Relaxed surfaces of GeV2O7 (P-421m)

Miller indices refer to the conventional cell with roughly a = 8.0 Å, c = 4.5 Å. A slab's termination, or an adsorbate's site, needn't be the most stable one. Unless it was free, the lattice is the bulk crystal's, which may come from another functional.

A (001) slab (6 Ge, 42 O and 12 V atoms), relaxed in r2SCAN:
60
Lattice="8.1795 0 0 0 8.1795 0 0 0 25.3601" pbc="T T F"
O 5.254 1.165 7.248
O 0 4.09 7.23
O 2.925 7.015 7.248
O 0.708 1.273 7.276
O 2.817 3.381 7.276
O 5.362 4.798 7.276
O 7.471 6.907 7.276
V 1.191 2.899 7.79
V 6.988 5.281 7.79
Ge 0 0 8.272
Ge 4.09 4.09 8.272
V 5.283 1.193 8.82
V 2.897 6.987 8.82
O 4.09 0 9.346
O 6.937 0.713 9.275
O 4.803 2.847 9.275
O 3.377 5.332 9.275
O 1.242 7.466 9.275
O 1.179 2.911 9.369
O 7.001 5.269 9.369
O 5.314 1.224 11.616
O 2.866 6.956 11.616
O 0.72 1.248 11.678
O 2.842 3.37 11.678
O 0 4.09 11.7
O 5.338 4.809 11.678
O 7.46 6.932 11.678
V 1.206 2.884 12.163
V 6.974 5.295 12.163
Ge 0 0 12.68
Ge 4.09 4.09 12.68
V 5.295 1.206 13.197
V 2.884 6.974 13.197
O 4.09 0 13.66
O 6.932 0.72 13.683
O 4.809 2.842 13.683
O 1.224 2.866 13.744
O 3.37 5.338 13.683
O 6.956 5.314 13.744
O 1.248 7.46 13.683
O 5.269 1.179 15.991
O 0 4.09 16.015
O 2.911 7.001 15.991
O 0.713 1.242 16.085
O 2.847 3.377 16.085
O 5.332 4.803 16.085
O 7.466 6.937 16.085
V 1.193 2.897 16.54
V 6.987 5.283 16.54
Ge 0 0 17.088
Ge 4.09 4.09 17.088
V 5.281 1.191 17.57
V 2.899 6.988 17.57
O 4.09 0 18.13
O 6.907 0.708 18.084
O 4.798 2.817 18.084
O 1.165 2.925 18.112
O 7.015 5.254 18.112
O 3.381 5.362 18.084
O 1.273 7.471 18.084
